Relaxed point defects in MgAl2SiN4 (Pmn21)

Each is one defect in a periodic cell, named by the atoms that it adds and removes. Nearby atoms may have rearranged, and its site needn't be the most stable one. Unless it was free, the lattice is the bulk crystal's, which may come from another functional.

Si in place of one N atom (Al16Mg8N31Si9, charge -1), loosely relaxed in r2SCAN:
64
Lattice="6.3249 5.3306 -4.9824 6.3249 -5.3306 -4.9824 -6.3249 5.3306 -4.9824" pbc="T T T"
N 6.304 4.156 -13.26
Al 4.747 3.532 -12.424
Al 7.862 3.533 -12.423
Si 3.153 6.295 -12.436
N 3.139 1.023 -10.699
N 9.468 1.021 -10.698
N 3.049 6.454 -10.7
N 4.874 3.365 -10.557
N 7.736 3.367 -10.556
N 1.391 3.591 -10.565
N 1.387 8.862 -10.591
N 6.304 0.717 -10.372
Al 1.595 1.807 -10.044
Mg 3.216 4.496 -10.04
Al 4.714 1.653 -9.942
Al 7.895 1.654 -9.942
Si 6.304 4.123 -9.91
Si -0.022 4.383 -9.931
Al 1.502 7.099 -9.948
N 6.304 -1.102 -8.195
N -1.855 1.833 -8.18
N 1.812 1.832 -8.179
N 6.304 4.111 -8.152
N -0.022 4.236 -8.187
N 4.559 1.724 -8.075
N 8.049 1.724 -8.075
N -1.758 7.086 -8.079
N 1.716 7.086 -8.078
Mg -0.021 0.879 -8.001
N 3.16 4.569 -7.926
N 3.098 -0.757 -7.85
N 9.509 -0.758 -7.846
Mg 6.304 0.846 -7.498
Si 3.13 0.964 -7.454
Al 4.692 3.507 -7.477
Al 7.913 3.505 -7.476
Al -1.627 3.555 -7.475
Al 1.585 3.555 -7.477
Mg -0.021 6.17 -7.485
Al 4.697 -1.733 -7.443
Al 7.909 -1.734 -7.442
Si -3.158 6.264 -7.448
Si 3.115 6.264 -7.447
N 3.233 1.12 -5.718
N 4.89 -1.74 -5.583
Si -0.021 0.796 -5.619
N 4.895 3.531 -5.609
N -1.491 3.645 -5.576
N 1.45 3.646 -5.577
N 6.304 -4.564 -5.367
N 6.303 0.751 -5.388
Al 4.688 -3.525 -5.062
Mg 3.069 -0.836 -5.052
Al 4.779 1.768 -4.967
Si 6.303 4.342 -5.021
Si -0.021 4.358 -4.962
Mg -3.248 4.485 -4.984
Mg 3.206 4.484 -4.98
Al -1.794 1.909 -4.907
Al 1.752 1.909 -4.909
N -1.853 1.842 -3.021
N 1.81 1.842 -3.022
N 3.121 -0.763 -2.94
Mg -0.021 0.849 -2.806

Si in place of one N atom (Al16Mg8N31Si9, charge -3), loosely relaxed in r2SCAN:
64
Lattice="6.3249 5.3306 -4.9824 6.3249 -5.3306 -4.9824 -6.3249 5.3306 -4.9824" pbc="T T T"
N 6.326 4.14 -13.219
Al 4.765 3.522 -12.402
Al 7.893 3.53 -12.403
Si 3.196 6.334 -12.387
N 9.49 0.999 -10.683
N 3.073 6.538 -10.661
N 3.314 0.937 -10.562
N 1.41 3.671 -10.604
N 1.378 8.887 -10.566
N 4.932 3.408 -10.542
N 7.779 3.383 -10.536
N 6.341 0.776 -10.349
Al 1.614 1.779 -10.294
Mg 3.227 4.528 -10.133
Al 4.791 1.697 -9.887
Al 7.933 1.666 -9.927
Si 6.353 4.173 -9.898
Al 1.492 7.121 -9.926
N 6.335 -1.114 -8.254
N 1.845 1.837 -8.294
N -0.045 4.268 -8.263
N -1.823 1.859 -8.151
N 8.084 1.737 -8.055
N 6.318 4.101 -8.143
N 1.721 7.08 -8.054
Mg 0.029 0.902 -7.989
N 4.607 1.742 -8.045
N 3.21 4.59 -8.005
N -1.788 7.059 -8.021
N 3.117 -0.769 -7.858
N 9.61 -0.69 -7.712
Al 1.595 3.58 -7.656
Al 8.009 -1.868 -7.604
Al 4.733 -1.728 -7.465
Mg 6.343 0.82 -7.492
Si 3.138 0.979 -7.508
Al 4.701 3.517 -7.461
Al 7.923 3.519 -7.451
Al -1.595 3.572 -7.486
Mg -0.015 6.155 -7.463
Si 3.132 6.251 -7.442
Si -3.143 6.2 -7.298
N 1.384 3.809 -5.858
N 3.241 1.109 -5.784
N 4.894 -1.737 -5.609
N -1.467 3.647 -5.602
N 4.889 3.561 -5.595
Si 0.149 0.89 -5.532
N 6.279 0.805 -5.387
N 6.243 -4.583 -5.276
Al 4.699 -3.523 -5.036
Si 6.316 -0.917 -5.006
Mg 3.084 -0.784 -5.043
Si 0.004 4.392 -5.032
Si 6.284 4.358 -4.983
Al 4.701 1.811 -4.934
Al -1.73 1.917 -4.91
Al 1.924 2.21 -4.915
Mg -3.214 4.434 -4.944
Mg 3.141 4.431 -4.876
N -1.851 1.849 -3.022
N 3.142 -0.787 -2.921
Mg -0.056 0.819 -2.788
N 1.666 1.618 -2.324

Si in place of one N atom (Al16Mg8N31Si9, charge +2, atomic moments summing to 0.5 μB), loosely relaxed in r2SCAN:
64
Lattice="6.3249 5.3306 -4.9824 6.3249 -5.3306 -4.9824 -6.3249 5.3306 -4.9824" pbc="T T T"
N 6.332 4.267 -13.192
Al 4.724 3.593 -12.46
Al 7.886 3.505 -12.443
Si 3.189 6.299 -12.439
N 3.182 1.022 -10.724
N 9.488 1.138 -10.682
Al 1.462 1.789 -10.733
N 1.385 3.652 -10.695
N 3.167 6.419 -10.699
N 7.696 3.529 -10.574
N 4.881 3.558 -10.572
N 1.408 8.878 -10.554
N 6.301 0.78 -10.343
Al 4.726 1.779 -10.032
Si 0.004 4.41 -9.961
Mg 3.133 4.494 -9.991
Al 1.573 7.098 -9.972
Si 0.003 9.697 -9.965
Al 7.892 1.773 -9.944
Si 6.306 4.33 -9.943
Si 2.289 1.987 -8.467
N 6.295 -1.029 -8.195
N 6.289 4.12 -8.205
N -0.013 4.333 -8.195
N -1.705 1.784 -8.061
N 4.225 1.801 -8.11
N 8.101 1.78 -8.073
N -1.77 7.142 -8.059
N 1.739 7.093 -8.085
N 9.522 -0.722 -7.937
N 3.227 -0.97 -7.803
N 3.195 4.667 -7.847
Al 7.929 -1.626 -7.563
Mg 0.012 0.827 -7.45
Mg 6.314 0.906 -7.534
Al -1.573 3.565 -7.463
Si -3.116 6.236 -7.49
Mg -0.029 6.263 -7.495
Al 4.82 -1.853 -7.416
Al 7.916 3.534 -7.441
Al 4.675 3.583 -7.429
Si 3.175 6.361 -7.443
Al 1.56 3.886 -7.347
Si 3.202 0.595 -7.173
N 4.913 3.514 -5.581
N -1.398 3.555 -5.589
N 6.276 -4.611 -5.521
N 4.956 -1.804 -5.547
N 3.179 0.966 -5.515
N 1.415 3.569 -5.503
N 6.306 0.786 -5.429
N 0.016 0.749 -5.323
Al 4.777 -3.57 -4.964
Al -1.589 1.785 -4.99
Mg -3.167 4.44 -4.968
Mg 3.208 4.523 -5.03
Mg 3.16 -1.021 -4.938
Al 1.571 1.767 -4.901
Al 4.777 1.766 -4.929
Si -0.038 4.396 -4.938
N -1.749 1.784 -3.12
N 3.157 -0.79 -2.898
N 1.717 1.786 -2.93
Mg -0.1 0.741 -2.702

Si in place of one N atom (Al16Mg8N31Si9, charge +4, atomic moments summing to 0.5 μB), loosely relaxed in r2SCAN:
64
Lattice="6.3249 5.3306 -4.9824 6.3249 -5.3306 -4.9824 -6.3249 5.3306 -4.9824" pbc="T T T"
N 6.268 4.225 -13.165
Al 7.86 3.551 -12.46
Al 4.771 3.552 -12.34
N 9.434 1.344 -10.796
N 3.122 6.315 -10.759
N 3.095 0.993 -10.729
N 7.599 3.598 -10.581
N 1.29 8.83 -10.594
N 4.791 3.406 -10.512
N 1.383 3.465 -10.532
N 6.301 0.695 -10.399
Al 1.529 1.69 -9.959
Al 7.815 1.815 -9.982
Al 1.552 7.065 -10.02
Al 4.68 1.641 -9.93
Si -0.013 4.317 -9.937
Si 6.159 4.268 -9.898
Mg 3.104 4.426 -9.934
N 6.275 -1.116 -8.202
N -0.034 4.229 -8.19
N 6.258 4.233 -8.166
N -1.881 7.138 -8.191
N 1.697 7.13 -8.154
N -1.797 1.723 -8.096
N 8.051 1.739 -8.12
N 1.722 1.757 -8.073
N 9.44 -0.901 -8.001
N 4.525 1.732 -8.025
N 3.111 -0.776 -7.856
N 3.112 4.6 -7.772
Mg -0.037 0.839 -7.632
Mg 6.317 0.817 -7.582
Al 4.689 -1.781 -7.47
Si 3.105 0.923 -7.459
Si 9.443 0.892 -7.528
Al -1.622 3.506 -7.494
Al 1.54 3.523 -7.496
Al 4.68 3.511 -7.464
Al 7.864 3.507 -7.482
Mg -0.032 6.178 -7.541
Si 3.114 6.389 -7.544
Al 7.776 -1.758 -7.379
N 4.901 -1.762 -5.59
N 3.061 1.131 -5.647
N -1.375 3.466 -5.621
Mg 3.131 4.784 -5.576
N 6.379 0.663 -5.467
N 1.515 3.46 -5.491
N 4.74 3.467 -5.495
N 6.247 -4.618 -5.401
Si 1.372 1.647 -5.144
Al 4.878 1.587 -5.125
Al 4.723 -3.517 -4.99
Mg 3.09 -0.931 -5.049
Al -1.657 1.719 -5.021
Mg -3.217 4.372 -5.03
Si -0.021 4.327 -4.944
Si 6.245 4.335 -4.942
Al 3.141 2.893 -4.186
N 1.767 1.804 -3.267
N -1.765 1.779 -3.169
N 3.117 -0.829 -2.936
Mg -0.055 0.844 -2.522
Si 3.122 0.831 -2.483

Si in place of one N atom (Al16Mg8N31Si9, charge +6, atomic moments summing to 0.4 μB), loosely relaxed in r2SCAN:
64
Lattice="6.3249 5.3306 -4.9824 6.3249 -5.3306 -4.9824 -6.3249 5.3306 -4.9824" pbc="T T T"
N 6.226 4.244 -13.25
Al 7.81 3.553 -12.503
Al 4.755 3.506 -12.416
Si 3.124 6.378 -12.4
N 3.138 1.056 -10.682
N 9.461 1.139 -10.724
N 3.118 6.542 -10.689
N 7.711 3.593 -10.627
N 1.277 8.887 -10.618
N 4.912 3.512 -10.549
Mg 3.188 4.534 -10.442
N 6.315 0.765 -10.288
N 1.313 3.603 -10.218
Al 1.503 1.665 -10.127
Al 4.696 1.76 -9.976
Al 7.895 1.844 -9.992
Si 6.31 4.374 -10
Al 1.499 7.13 -9.984
Si 1.532 3.628 -8.492
N 6.345 4.29 -8.257
N -1.77 1.804 -8.11
N 4.476 1.813 -8.104
N 8.098 1.828 -8.128
N 1.708 1.945 -8.094
N -1.794 7.084 -8.1
N 1.657 7.077 -8.102
Al 8.008 -1.81 -8.017
N 3.047 -0.744 -7.963
N 6.283 -1.041 -7.881
N 2.958 4.453 -7.835
N 9.489 -0.737 -7.67
Mg 6.309 1.054 -7.667
Al 4.813 3.58 -7.666
Mg -0.05 0.856 -7.551
Si 3.118 0.917 -7.556
Al 4.536 -1.836 -7.539
Al 7.886 3.583 -7.494
Si 3.053 6.299 -7.454
Mg -0.045 6.232 -7.426
Si -3.173 6.254 -7.429
Al -1.784 3.457 -7.332
Al 2.794 3.132 -6.329
Si 6.252 -0.867 -5.866
N 3.044 1.253 -5.796
N 4.827 -1.734 -5.675
N 4.687 3.572 -5.694
N 6.274 0.798 -5.529
N -1.327 3.562 -5.52
N 6.224 -4.561 -5.408
N -0.074 0.746 -5.448
Mg -3.244 4.435 -5.066
Al 4.722 -3.456 -5.019
Mg 3.122 -0.832 -5.036
Al -1.599 1.744 -4.967
Al 4.746 1.755 -4.985
N 1.538 3.581 -5.038
Si 6.229 4.387 -5.016
Al 1.421 1.607 -4.836
Si 0.001 4.438 -4.848
Mg 3.395 4.854 -4.659
N -1.85 1.721 -3.122
N 1.691 1.683 -2.99
N 3.177 -0.768 -2.901
Mg -0.107 0.846 -2.498

Al in place of one Mg atom (Al41Mg19N80Si20, charge +1), relaxed in r2SCAN:
160
Lattice="-12.6498 0 0 -6.3249 -5.3306 9.9648 -6.3249 10.6613 4.9824" pbc="T T T"
N -12.65 -0.952 1.8
N -14.287 1.712 1.922
N -11.013 1.712 1.923
N -8.14 1.786 1.874
N -4.51 1.786 1.874
N -9.493 -0.765 2.071
N -3.156 -0.765 2.071
Mg -6.325 0.878 2.426
Al -12.65 0.843 2.461
Si -9.509 0.929 2.514
Si -3.141 0.929 2.514
Al -14.224 3.565 2.496
Al -11.074 3.566 2.496
Al -7.926 3.557 2.492
Al -4.723 3.558 2.492
N -15.804 1.076 4.249
N -9.496 1.076 4.25
N -15.814 6.41 4.255
N -9.486 6.41 4.256
N -14.052 -1.787 4.368
N -11.246 -1.787 4.369
N -7.728 -1.781 4.376
N -4.921 -1.781 4.376
N -12.65 0.753 4.418
N -14.05 3.547 4.372
N -11.249 3.547 4.372
N -7.73 3.544 4.37
N -4.919 3.544 4.371
N -17.578 8.882 4.397
N -14.05 8.878 4.379
N -11.249 8.878 4.379
N -7.721 8.882 4.397
N -6.325 0.762 4.554
N -12.65 6.089 4.567
N -6.325 6.081 4.56
Mg -15.816 -0.87 4.944
Mg -9.483 -0.87 4.944
Mg -15.814 4.47 4.938
Mg -9.485 4.47 4.938
Mg -15.806 9.795 4.928
Mg -9.494 9.795 4.928
Si -12.649 -0.967 4.974
Si -6.324 -0.951 4.994
Al -14.23 1.78 4.975
Al -11.07 1.78 4.975
Al -7.897 1.771 4.979
Al -4.752 1.771 4.979
Si -12.649 4.381 5
Si -6.325 4.37 4.996
Al -17.406 7.094 4.98
Al -14.223 7.101 4.984
Al -11.076 7.101 4.984
Al -7.893 7.094 4.98
Si -12.65 9.71 5
Si -6.325 9.729 4.983
N -6.325 -1.08 6.743
N -12.65 -1.047 6.717
N -12.65 4.249 6.742
N -6.325 4.236 6.741
N -12.65 9.586 6.746
N -14.408 -3.547 6.871
N -10.893 -3.547 6.871
N -8.088 -3.546 6.866
N -4.563 -3.546 6.866
N -17.208 1.78 6.861
N -14.394 1.774 6.851
N -10.906 1.774 6.852
N -8.092 1.78 6.86
N -17.23 7.12 6.866
N -14.414 7.115 6.868
N -10.886 7.115 6.868
N -8.07 7.12 6.866
N -15.812 -0.76 7.058
N -9.488 -0.76 7.058
N -15.815 4.574 7.056
N -9.486 4.574 7.056
Mg -6.325 0.866 7.423
Mg -18.975 6.171 7.431
Mg -12.65 6.192 7.43
Al -17.386 -1.772 7.473
Al -14.237 -1.766 7.464
Al -11.062 -1.766 7.464
Al -7.914 -1.772 7.473
Mg -12.65 0.87 7.472
Si -15.807 0.952 7.483
Si -9.493 0.952 7.483
Al -17.384 3.555 7.474
Al -14.239 3.56 7.473
Al -11.061 3.56 7.473
Al -7.917 3.555 7.474
Si -15.817 6.286 7.49
Si -9.483 6.286 7.49
Al -17.373 8.886 7.475
Al -14.234 8.888 7.476
Al -11.065 8.888 7.476
Al -7.926 8.886 7.475
N -15.823 -4.247 9.243
N -9.477 -4.247 9.243
N -15.807 1.086 9.228
N -9.493 1.086 9.228
N -15.816 6.414 9.236
N -9.483 6.413 9.236
N -14.049 -1.78 9.348
N -11.25 -1.78 9.348
N -17.57 -1.787 9.368
N -7.728 -1.787 9.368
N -20.378 3.546 9.358
N -17.572 3.545 9.358
N -14.053 3.542 9.357
N -11.247 3.542 9.357
N -6.325 -4.57 9.513
N -18.975 0.754 9.545
N -12.65 -4.563 9.562
N -12.65 0.755 9.568
N -18.975 6.085 9.552
N -12.65 6.086 9.556
Al -17.418 -3.565 9.944
Al -7.882 -3.565 9.944
Mg -15.808 -0.856 9.907
Mg -9.491 -0.856 9.907
Mg -15.812 4.467 9.919
Mg -9.489 4.467 9.919
Al -14.231 -3.554 9.955
Al -11.069 -3.554 9.955
Si -18.974 -0.952 9.981
Si -12.649 -0.959 9.984
Al -20.549 1.77 9.962
Al -17.4 1.77 9.962
Al -14.224 1.771 9.975
Al -11.076 1.771 9.975
Si -18.975 4.371 9.982
Si -12.65 4.37 9.979
Al -20.546 7.093 9.968
Al -17.404 7.093 9.968
Al -14.224 7.102 9.962
Al -11.076 7.102 9.962
N -18.974 -1.079 11.728
N -12.649 -1.108 11.73
N -18.975 4.244 11.728
N -12.65 4.236 11.728
N -20.735 1.78 11.846
N -17.215 1.78 11.847
N -14.412 1.775 11.859
N -10.889 1.774 11.86
N -15.826 -0.771 12.034
N -9.473 -0.771 12.034
N -22.139 4.57 12.048
N -15.812 4.571 12.048
Mg -12.65 0.847 12.404
Mg -18.975 0.871 12.408
Mg -18.975 6.185 12.413
Mg -12.65 6.189 12.373
Si -22.131 0.949 12.474
Si -15.819 0.949 12.474
Al -20.564 3.555 12.458
Al -17.387 3.555 12.458
Al -14.24 3.554 12.463
Al -11.061 3.554 12.463
Si -22.139 6.285 12.473
Si -15.811 6.285 12.473

Si in place of one Al atom (Al39Mg20N80Si21, charge +1), relaxed in r2SCAN:
160
Lattice="-12.6498 0 0 -6.3249 -5.3306 9.9648 -6.3249 10.6613 4.9824" pbc="T T T"
N -10.885 1.79 1.77
N -14.403 1.781 1.88
N -8.089 1.788 1.872
N -4.562 1.783 1.88
N -9.487 -0.756 2.059
N -3.159 -0.757 2.075
Mg -6.321 0.864 2.443
Mg -12.655 0.867 2.456
Si -9.475 0.946 2.48
Si -3.163 0.952 2.504
Al -14.246 3.558 2.498
Al -11.055 3.578 2.484
Al -7.913 3.567 2.491
Al -4.734 3.56 2.489
N -15.814 1.087 4.25
N -9.511 1.1 4.216
N -15.808 6.413 4.25
N -9.48 6.428 4.25
N -14.054 -1.781 4.382
N -11.247 -1.781 4.376
N -7.733 -1.778 4.377
N -4.924 -1.778 4.377
N -14.053 3.547 4.375
N -11.247 3.542 4.357
N -7.731 3.555 4.369
N -4.925 3.553 4.372
N -17.561 8.88 4.377
N -14.054 8.881 4.375
N -11.249 8.886 4.378
N -7.707 8.921 4.376
N -12.647 0.762 4.561
N -6.333 0.761 4.565
N -12.645 6.09 4.565
N -6.323 6.097 4.562
Mg -15.815 -0.857 4.934
Mg -9.492 -0.852 4.929
Mg -15.814 4.469 4.937
Mg -9.486 4.48 4.935
Mg -15.809 9.782 4.929
Mg -9.49 9.801 4.937
Si -12.649 -0.953 4.998
Si -6.328 -0.951 4.997
Al -14.227 1.774 4.985
Al -11.084 1.777 4.993
Al -7.906 1.78 4.971
Al -4.756 1.778 4.981
Si -12.65 4.377 4.992
Si -6.327 4.383 4.996
Al -17.396 7.095 4.984
Al -14.22 7.1 4.984
Al -11.074 7.108 4.985
Al -7.888 7.12 4.98
Si -12.653 9.709 4.997
Si -6.292 9.708 5.01
N -12.654 -1.082 6.744
N -12.646 4.24 6.737
N -6.326 4.249 6.742
N -18.966 9.596 6.747
N -12.65 9.583 6.743
N -4.575 -3.55 6.848
N -6.323 -1.085 6.751
N -14.424 -3.551 6.892
N -10.889 -3.55 6.871
N -8.082 -3.549 6.869
N -17.215 1.783 6.865
N -14.413 1.776 6.868
N -10.891 1.782 6.867
N -8.091 1.781 6.856
N -17.216 7.115 6.868
N -14.409 7.115 6.867
N -10.888 7.115 6.87
N -8.08 7.122 6.864
N -15.826 -0.766 7.072
N -9.49 -0.759 7.051
N -15.811 4.572 7.057
N -9.486 4.574 7.055
Mg -12.651 0.863 7.43
Mg -6.327 0.867 7.41
Mg -18.976 6.19 7.429
Mg -12.649 6.187 7.419
Al -17.388 -1.786 7.451
Al -14.241 -1.766 7.475
Al -11.062 -1.772 7.471
Al -7.921 -1.771 7.464
Si -15.818 0.954 7.491
Si -9.488 0.953 7.487
Al -17.385 3.56 7.471
Al -14.239 3.556 7.472
Al -11.057 3.56 7.477
Al -7.915 3.558 7.469
Si -15.812 6.284 7.489
Si -9.482 6.286 7.486
Al -17.381 8.885 7.479
Al -14.234 8.887 7.474
Al -11.059 8.893 7.473
Al -7.914 8.893 7.478
N -9.474 -4.247 9.238
N -15.812 1.077 9.238
N -9.482 1.079 9.232
N -15.815 6.415 9.235
N -9.484 6.413 9.236
N -15.911 -4.205 9.265
N -17.578 -1.893 9.386
N -14.059 -1.78 9.357
N -11.251 -1.783 9.354
N -7.727 -1.784 9.352
N -20.372 3.537 9.356
N -17.571 3.544 9.356
N -14.05 3.546 9.357
N -11.243 3.549 9.361
N -12.668 -4.567 9.544
N -18.953 0.729 9.536
N -12.646 0.758 9.548
N -12.653 6.089 9.545
N -6.219 -4.512 9.57
N -18.979 6.089 9.557
Mg -15.806 -0.857 9.913
Mg -9.495 -0.86 9.916
Mg -15.811 4.469 9.912
Mg -9.481 4.466 9.915
Al -11.081 7.101 9.942
Si -17.397 -3.556 9.969
Al -11.078 -3.557 9.962
Al -14.222 -3.543 9.963
Al -7.901 -3.543 9.971
Si -18.991 -0.967 9.989
Si -12.649 -0.952 9.981
Al -20.541 1.761 9.962
Al -17.395 1.773 9.967
Al -14.218 1.772 9.966
Al -11.071 1.771 9.964
Si -18.973 4.372 9.98
Si -12.648 4.376 9.977
Al -20.549 7.102 9.973
Al -17.403 7.101 9.968
Al -14.225 7.102 9.961
N -18.974 -1.091 11.724
N -12.651 -1.085 11.725
N -18.974 4.247 11.726
N -12.647 4.253 11.728
N -20.728 1.781 11.846
N -17.215 1.784 11.849
N -10.887 1.784 11.849
N -14.407 1.789 11.851
N -15.816 -0.755 12.029
N -9.484 -0.759 12.036
N -15.813 4.573 12.038
N -22.138 4.581 12.061
Mg -18.972 0.864 12.412
Mg -12.647 0.862 12.405
Mg -18.974 6.188 12.402
Mg -12.649 6.195 12.376
Si -22.133 0.954 12.468
Si -15.81 0.963 12.47
Al -20.558 3.557 12.456
Al -17.385 3.561 12.458
Al -14.238 3.567 12.451
Al -11.062 3.554 12.454
Si -22.164 6.289 12.455
Si -15.81 6.283 12.47

Mg in place of one Al atom (Al39Mg21N80Si20, charge -1), relaxed in r2SCAN:
160
Lattice="-12.6498 0 0 -6.3249 -5.3306 9.9648 -6.3249 10.6613 4.9824" pbc="T T T"
N -14.416 1.787 1.889
N -8.079 1.78 1.898
N -4.566 1.785 1.891
N -10.897 1.776 2.023
N -9.486 -0.764 2.09
N -3.163 -0.758 2.073
Mg -12.648 0.854 2.431
Mg -6.326 0.858 2.443
Si -9.491 0.957 2.537
Si -3.161 0.956 2.51
Al -11.064 3.549 2.503
Al -14.233 3.561 2.488
Al -7.913 3.551 2.495
Al -4.734 3.559 2.496
N -15.808 1.081 4.257
N -9.455 1.062 4.292
N -15.816 6.414 4.259
N -9.494 6.396 4.258
N -14.049 -1.783 4.367
N -11.246 -1.782 4.377
N -7.72 -1.787 4.373
N -4.917 -1.785 4.375
N -7.722 3.542 4.384
N -4.917 3.544 4.382
N -14.05 3.55 4.378
N -11.245 3.561 4.398
N -7.746 8.828 4.376
N -17.582 8.876 4.374
N -14.046 8.875 4.378
N -11.241 8.874 4.376
N -12.654 0.755 4.572
N -6.313 0.757 4.566
N -12.654 6.091 4.569
N -6.325 6.079 4.571
Mg -15.806 -0.864 4.933
Mg -9.48 -0.872 4.942
Mg -15.809 4.469 4.934
Mg -9.486 4.458 4.937
Mg -15.815 9.813 4.943
Mg -9.478 9.804 4.928
Si -12.65 -0.954 4.998
Si -6.32 -0.955 4.997
Al -14.217 1.771 4.982
Al -11.068 1.766 4.959
Al -7.884 1.764 4.998
Al -4.746 1.766 4.987
Si -12.648 4.379 5.005
Si -6.32 4.37 5.002
Al -17.407 7.108 4.983
Al -14.223 7.105 4.983
Al -11.078 7.098 4.982
Al -7.906 7.078 4.988
Si -12.643 9.707 4.999
Si -6.358 9.697 4.986
N -12.644 -1.084 6.745
N -6.327 -1.083 6.735
N -6.323 4.245 6.748
N -18.981 9.561 6.741
N -12.648 9.573 6.747
N -14.397 -3.542 6.837
N -12.655 4.256 6.753
N -10.893 -3.545 6.864
N -8.09 -3.545 6.864
N -4.556 -3.545 6.888
N -17.214 1.781 6.872
N -14.405 1.791 6.867
N -10.887 1.783 6.859
N -8.075 1.784 6.881
N -17.214 7.111 6.867
N -14.41 7.11 6.868
N -10.89 7.111 6.865
N -8.087 7.102 6.872
N -15.794 -0.749 7.04
N -9.484 -0.758 7.065
N -15.815 4.572 7.058
N -9.487 4.57 7.061
Mg -12.647 0.861 7.418
Mg -6.32 0.851 7.447
Mg -18.971 6.192 7.424
Mg -12.649 6.197 7.432
Al -17.377 -1.753 7.489
Al -14.237 -1.778 7.471
Al -11.057 -1.77 7.478
Al -7.907 -1.772 7.483
Si -15.805 0.955 7.489
Si -9.486 0.956 7.489
Al -17.385 3.556 7.481
Al -14.241 3.562 7.478
Al -11.063 3.556 7.468
Al -7.913 3.559 7.481
Si -15.813 6.285 7.491
Si -9.492 6.282 7.494
Al -17.387 8.894 7.471
Al -14.243 8.891 7.474
Al -11.058 8.887 7.475
Al -7.914 8.886 7.468
N -15.695 -4.304 9.2
N -9.506 -4.241 9.233
N -15.809 1.096 9.234
N -9.494 1.092 9.238
N -15.81 6.414 9.237
N -9.491 6.417 9.236
N -17.561 -1.642 9.323
N -14.043 -1.782 9.358
N -11.241 -1.778 9.364
N -7.725 -1.778 9.365
N -11.252 3.548 9.353
N -20.384 3.563 9.362
N -17.573 3.553 9.363
N -14.056 3.554 9.36
N -6.45 -4.64 9.514
N -12.653 0.762 9.547
N -18.969 6.091 9.539
N -12.626 -4.575 9.557
N -19.001 0.795 9.567
N -12.645 6.092 9.553
Mg -15.809 -0.858 9.923
Mg -9.479 -0.856 9.917
Mg -15.814 4.472 9.923
Mg -9.495 4.475 9.914
Mg -17.409 -3.562 9.953
Al -14.211 -3.57 9.971
Al -11.076 -3.556 9.971
Al -7.904 -3.568 9.961
Si -12.648 -0.952 9.98
Si -18.963 -0.931 9.976
Al -20.558 1.789 9.971
Al -17.408 1.771 9.967
Al -14.224 1.777 9.966
Al -11.083 1.774 9.967
Si -18.977 4.383 9.982
Si -12.651 4.379 9.982
Al -20.543 7.104 9.954
Al -17.402 7.105 9.964
Al -14.218 7.104 9.969
Al -11.072 7.106 9.989
N -18.975 -1.073 11.732
N -12.647 -1.08 11.729
N -12.653 4.241 11.724
N -18.976 4.25 11.729
N -14.412 1.776 11.849
N -20.743 1.787 11.855
N -17.214 1.781 11.853
N -10.894 1.78 11.851
N -9.489 -0.757 12.042
N -22.139 4.562 12.013
N -15.811 4.573 12.043
N -15.805 -0.762 12.051
Mg -18.979 0.862 12.406
Mg -12.652 0.862 12.413
Mg -18.979 6.198 12.417
Mg -12.653 6.189 12.432
Si -15.814 0.946 12.475
Si -22.141 0.955 12.476
Al -20.572 3.563 12.459
Al -17.384 3.558 12.457
Al -14.241 3.551 12.463
Al -11.058 3.563 12.458
Si -22.109 6.278 12.479
Si -15.816 6.289 12.474
